Relaxed surfaces of C32H34SeO3N2 (P1)

Miller indices refer to the conventional cell with roughly a = 9.6 Å, b = 7.3 Å, c = 9.8 Å, alpha = 90.5°, beta = 110.5°, gamma = 90.2°. A slab's termination, or an adsorbate's site, needn't be the most stable one. Unless it was free, the lattice is the bulk crystal's, which may come from another functional.

A (011) slab (64 C, 68 H, 4 N, 6 O and 2 Se atoms), relaxed in r2SCAN+D4 with the first 52 atoms held:
144
Lattice="9.6257 0 0 -3.1869 11.8307 0 0 0 26.6989" pbc="T T F"
C 1.573 2.82 11.149
H 3.085 10.778 11.191
H 0.758 10.11 11.304
C 0.323 1.915 11.383
H 5.612 6.685 11.593
C 5.858 9.936 11.554
Se -1.948 10.105 11.606
H 0.525 0.907 11.769
H 4.259 2.613 11.786
H 2.712 4.473 11.941
O 7.692 2.319 12.019
H 4.655 11.639 12.067
C 8.875 2.545 12.224
H 0.338 5.135 12.201
C 1.984 3.731 12.284
C 5.079 10.748 12.536
H -1.663 6.731 12.611
C 0.782 4.429 12.909
H 4.266 10.17 12.977
H 2.482 3.138 13.059
H 5.755 11.084 13.315
H 5.797 0.727 13.37
C -0.274 3.41 13.35
H 6.797 5.692 13.43
H -0.027 7.646 13.42
C 7.522 6.489 13.58
H 6.037 2.952 13.653
H 8.496 3.877 13.832
H 4.74 4.185 13.796
H 1.099 5.01 13.777
H 3.436 1.197 13.945
O 5.547 7.733 13.96
H 1.846 11.102 13.989
H 0.177 2.736 14.088
C 6.764 7.666 14.121
H 2.293 7.754 14.142
C 5.362 0.274 14.266
C 5.342 3.449 14.331
H -1.321 6.156 14.256
C 0.199 8.148 14.344
C 1.528 8.229 14.745
H -1.736 11.3 14.707
C 4.168 1.09 14.751
N -2.191 8.654 14.816
C -0.81 8.74 15.104
H 4.091 11.376 15.057
H 5.588 9.551 15.154
C 4.591 2.446 15.27
C 6.434 0.162 15.359
C 6.603 9.633 15.521
H 3.672 0.534 15.553
H 1.895 1.939 15.68
H -1.829 11.054 6.962
H 5.696 4.92 7.708
H 6.636 9.934 7.682
H -0.115 11.768 7.832
C -2.254 10.702 7.902
H 5.961 7.169 8.005
H 4.663 8.401 8.121
H 3.351 5.436 8.291
H 4.934 3.483 8.363
H -1.456 10.286 8.515
H 5.388 0.043 8.575
C 5.269 4.49 8.618
C -2.987 11.81 8.608
C 3.298 0.488 8.728
C 5.261 7.675 8.671
O 5.417 11.782 8.68
C 4.624 0.561 9.141
N 0.904 1.053 9.145
H 1.376 3.706 9.054
C 4.083 5.321 9.096
C 2.289 1.128 9.448
H 7.205 3.785 9.369
H 8.689 1.964 9.492
C 4.509 6.677 9.609
C 6.358 4.388 9.693
H 7.033 8.507 9.85
C 0.079 2.035 9.859
C 0.794 3.394 9.922
H 3.58 4.775 9.901
H 1.795 6.199 9.928
C 6.017 8.141 9.925
C 6.852 5.731 10.144
H 0.084 4.173 10.203
O -1.592 6.004 10.241
C 3.44 7.532 10.241
C 4.971 1.29 10.266
C 2.097 7.182 10.267
C 2.652 1.955 10.541
C 5.781 6.73 10.513
H 6.001 1.35 10.595
H 5.934 3.896 10.577
H 0.082 7.791 10.71
C 1.125 8.082 10.694
C 3.821 8.818 10.688
N 5.223 9.099 10.71
C 3.981 2 10.939
C 1.502 9.372 11.031
C 2.837 9.749 11.005
H 7.113 4.291 15.515
C 6.098 3.917 15.584
C -2.311 10.996 15.584
C 6.941 1.504 15.788
O 8.122 1.783 15.857
C 3.523 3.297 15.908
C 1.875 8.925 15.891
H -3.021 11.773 15.869
C 2.185 2.938 15.978
C 5.872 2.505 16.169
H 2.906 8.99 16.216
C -0.446 9.558 16.202
H 2.8 11.519 16.24
C 3.897 4.593 16.328
H 0.173 3.546 16.446
C 1.212 3.846 16.39
N 5.297 4.87 16.372
C 2.916 5.534 16.613
C 0.885 9.609 16.592
C 1.58 5.156 16.654
H 3.173 6.567 16.778
C -1.528 10.417 16.812
H 0.831 5.904 16.876
C 6.846 9.515 17.044
H 5.721 2.441 17.252
C 5.915 5.658 17.28
Se 7.73 5.809 17.391
H 7.041 8.508 17.436
H 1.163 10.208 17.45
H 2.798 0.235 17.609
O 4.587 9.974 17.643
H 0.421 0.899 17.861
H 4.74 7.358 17.871
C 5.767 10.159 17.875
C -1.117 11.325 17.951
C 5.111 6.419 18.289
C 0.866 0.197 18.572
H 4.248 5.853 18.643
H -0.619 10.725 18.721
C 6.242 11.015 19.02
H 5.759 6.664 19.124
H 1.183 0.791 19.43
H 5.379 11.494 19.481
H 6.692 10.34 19.76

A (110) slab (64 C, 68 H, 4 N, 6 O and 2 Se atoms), relaxed in r2SCAN+D4 with the first 46 atoms held:
144
Lattice="9.9706 0 0 2.9538 11.4973 0 0 0 24.8904" pbc="T T F"
H 7.433 3.806 10.446
C 7.289 4.888 10.513
C 10.345 11.235 10.452
C 2.286 3.547 10.654
H 9.387 5.349 10.704
H 1.344 3.033 10.802
C 4.969 0.35 10.919
H 8.116 7.43 11.121
H 5.29 9.77 11.148
C 9.039 10.87 11.116
H 8.02 0.264 11.178
C 4.586 3.892 11.218
Se 2.976 8.289 11.306
H 7.02 11.457 11.384
H 5.245 1.259 11.466
C 3.359 3.294 11.493
H 7.122 5.118 11.571
H 5.447 3.641 11.826
O 8.931 9.86 11.79
H 3.27 2.596 12.317
O 0.213 0.542 12.573
H 10.074 7.799 12.64
H 1.967 6.153 12.661
H 5.218 11.397 12.911
H 7.637 3.09 13.108
C 10.998 5.927 13.146
C 9.954 6.837 13.123
H 7.002 9.63 13.334
H 10.857 10.326 13.295
H 5.849 5.804 13.407
H 5.582 8.531 13.366
C 12.799 11.22 13.426
H 7.938 0.572 13.557
H 7.878 7.142 13.566
H 1.689 3.992 13.722
C 8.721 6.468 13.656
C 10.848 4.696 13.77
C 6.026 9.436 13.78
C 5.173 10.717 13.752
C 11.36 11.128 13.838
N 3.768 10.402 14.022
O 4.288 1.313 14.098
C 7.193 3.239 14.093
H 6.212 2.764 14.15
C 8.541 5.236 14.269
C 9.654 4.374 14.404
H 10.048 3.479 6.908
H 1.985 1.891 7.006
H 5.282 7.088 7.26
O 3.302 8.024 7.295
C 9.948 2.531 7.423
C 1.044 1.649 7.483
H 10.623 10.304 7.483
H 11.011 6.023 7.576
H 5.66 4.224 7.743
H 7.057 5.346 7.722
H 5.889 1.489 7.768
H 10.909 7.768 7.842
H 7.869 2.814 7.859
C 2.905 7.046 7.911
C 8.724 2.161 7.971
C 0.915 0.431 8.139
C 5.222 6.418 8.108
H 4.689 11.233 8.112
C 6.077 5.143 8.156
C 11.406 6.856 8.16
N 3.814 6.089 8.358
O 7.253 8.58 8.536
H 9.206 9.974 8.531
C 10.186 10.451 8.47
C 8.569 0.949 8.628
C 9.692 0.101 8.778
C 6.03 1.301 8.837
H 1.566 4.58 8.945
H 7.419 11.303 8.892
C 7.229 0.406 9.048
H 8.827 5.3 9.047
H 11.204 6.668 9.213
H 6.213 2.272 9.308
C 7.188 7.604 9.261
C 4.764 0.703 9.441
H 3.943 1.418 9.363
C 3.613 5.111 9.368
C 5.903 6.84 9.434
H 5.337 9.846 9.396
N 12.439 10.397 9.525
C 2.411 4.441 9.596
C 6.079 5.313 9.71
C 11.016 10.064 9.701
H 9.239 7.684 9.803
C 8.549 5.616 10.057
C 8.347 7.133 10.092
H 5.27 7.387 10.145
H 10.947 9.069 10.123
C 4.742 4.769 10.153
C 3.384 9.739 10.262
C 4.802 10.2 10.28
H 4.869 11.288 10.321
H 4.41 4.135 14.53
C 6.002 5.603 14.47
H 11.507 8.863 14.557
C 7.194 4.693 14.675
H 8.772 9.573 14.663
C 4.21 0.372 14.873
H 6.2 6.57 14.944
H 11.247 10.966 14.907
H 3.919 5.758 14.994
C 3.567 9.419 15.015
N 9.442 3.174 15.149
C 4.727 5.028 15.076
C 5.87 11.128 15.071
H 2.389 2.699 15.177
C 2.369 8.738 15.226
C 8.018 2.842 15.323
C 6.038 9.6 15.34
H 6.259 0.453 15.414
H 7.943 1.846 15.743
C 8.508 9.889 15.676
C 8.318 11.41 15.713
H 2.305 0.184 15.796
C 4.699 9.069 15.791
C 10.353 2.544 15.932
C 1.783 3.067 16.009
H 1.818 4.157 15.985
C 7.338 4.004 16.075
H 7.384 8.088 16.083
C 7.246 9.172 16.144
C 2.238 7.858 16.294
H 9.351 9.622 16.315
H 11.26 7.356 16.443
C 4.94 4.675 16.556
H 5.144 0.22 16.742
C 6.005 3.626 16.689
H 7.935 4.53 16.827
H 2.235 2.7 16.925
C 4.538 8.202 16.861
Se 9.952 1.101 16.971
H 4.03 4.322 17.036
H 5.277 5.577 17.077
C 3.305 7.621 17.145
O 5.824 2.554 17.221
H 7.074 9.412 17.199
H 5.393 7.971 17.484
H 3.197 6.96 17.995

A (101) slab (64 C, 68 H, 4 N, 6 O and 2 Se atoms), relaxed in r2SCAN+D4 with the first 64 atoms held:
144
Lattice="7.0674 0 0 0.1734 15.865 0 0 0 28.2094" pbc="T T F"
H 6.916 4.309 11.681
C 6.246 14.424 11.711
C 0.038 3.251 11.817
C 3.221 4.948 11.81
H 5.556 8.408 11.763
H 5.369 15.061 11.836
H 6.002 13.382 11.926
O 4.903 11.166 12.122
C 0.384 0.507 12.188
C 3.351 8.651 12.152
C 0.516 14.876 12.389
H 2.752 4.594 12.71
N 3.393 7.276 12.672
H 0.568 9.156 12.699
H 1.998 11.228 12.73
C 1.903 12.312 12.711
H 2.903 12.722 12.894
C 0.546 2.782 13.017
H 3.085 9.319 12.963
C 0.683 1.407 13.201
H 4.784 2.425 13.506
O 6.823 6.995 13.524
H 7.024 12.408 13.648
C 0.22 9.305 13.719
H 6.373 9.899 13.679
H 3.576 0.25 13.778
H 0.78 3.461 13.828
C 0.952 12.838 13.792
C 0.884 14.361 13.762
H 4.562 5.176 13.869
C 3.581 7.083 13.994
H 1.866 14.757 14.043
H 1.01 1.03 14.162
H 4.676 13.895 14.16
H 5.264 0.165 14.252
C 7.008 7.944 14.284
H 0.971 9.843 14.291
C 4.295 0.593 14.528
C 4.41 2.113 14.483
C 3.872 5.716 14.52
H 4.325 11.477 14.54
H 0.174 14.719 14.514
H 3.426 2.575 14.611
H 2.958 5.126 14.621
H 1.304 12.5 14.768
C 4.334 13.549 15.127
Se 3.545 8.443 15.215
H 6.692 5.733 15.291
C 4.127 12.187 15.334
H 6.35 2.17 15.41
H 5.504 3.704 15.531
H 4.303 5.815 15.51
C 5.365 2.626 15.569
H 6.493 10.482 15.632
N 6.981 7.761 15.653
C 3.904 0.102 15.904
O 1.415 3.837 16.133
C 6.95 6.374 16.124
C 4.076 14.476 16.127
H 2.324 1.613 16.327
H 1.858 15.804 16.419
C 3.588 11.762 16.537
H 2.09 6.567 16.568
H 3.334 10.722 16.692
H 0.889 1.328 7.035
H 6.644 2.218 7.793
H 4.814 10.58 7.756
O 6.939 15.168 7.767
C 0.415 1.548 7.988
H 3.629 8.388 8.036
H 4.452 6.191 8.379
C 6.995 0.227 8.529
H 5.32 8.305 8.512
H 1.109 2.059 8.651
H 4.077 3.78 8.744
C 4.454 10.261 8.734
C 4.35 8.739 8.78
H 3.469 10.715 8.867
C 4.139 5.839 9.353
H 6.724 13.886 9.537
C 3.915 4.48 9.553
H 6.409 10.375 9.65
C 5.407 10.791 9.814
H 5.502 11.875 9.78
N 6.861 0.049 9.904
H 6.403 2.761 9.866
C 3.956 8.25 10.156
C 3.936 6.76 10.372
O 1.395 11.961 10.4
C 6.992 14.522 10.371
H 2.379 9.765 10.58
H 1.737 8.094 10.662
C 6.827 2.371 10.777
C 3.423 4.046 10.773
C 2.614 8.724 10.807
H 2.142 14.686 10.803
C 7.065 1.005 10.923
H 3.167 3.006 10.93
C 4.978 10.381 11.193
C 1.22 14.213 11.159
C 1.491 12.734 11.333
C 4.664 8.915 11.379
C 3.535 6.293 11.645
C 6.902 10.084 16.542
C 2.559 0.575 16.556
C 7.158 8.72 16.679
C 4.906 2.242 16.945
C 1.174 6.07 16.923
C 4.6 0.771 17.135
C 1.448 4.597 17.089
C 3.673 14.013 17.4
H 5.505 0.285 17.515
C 6.185 6.266 17.454
H 6.908 12.01 17.459
H 5.305 6.896 17.587
C 7.116 10.956 17.602
C 3.358 12.666 17.565
H 5.946 5.222 17.663
C 3.286 0.501 17.905
O 4.801 3.035 17.858
C 0.457 8.22 17.952
C 0.447 6.723 18.141
N 3.5 14.987 18.416
H 1.838 3.045 18.485
C 1.799 4.133 18.473
H 2.911 12.314 18.481
H 3.009 1.161 18.719
H 2.818 4.491 18.673
C 0.494 10.482 18.824
C 0.67 9.112 18.994
H 6.921 4.264 19.397
C 0.852 4.683 19.545
C 0.8 6.207 19.517
H 4.829 13.023 19.564
H 0.66 11.158 19.653
H 1.779 6.605 19.807
C 3.557 14.772 19.76
H 0.956 8.73 19.965
H 0.078 6.573 20.252
C 4.138 13.484 20.27
H 1.189 4.337 20.523
H 3.358 12.757 20.505
Se 2.853 0.136 20.98
H 4.649 13.703 21.203
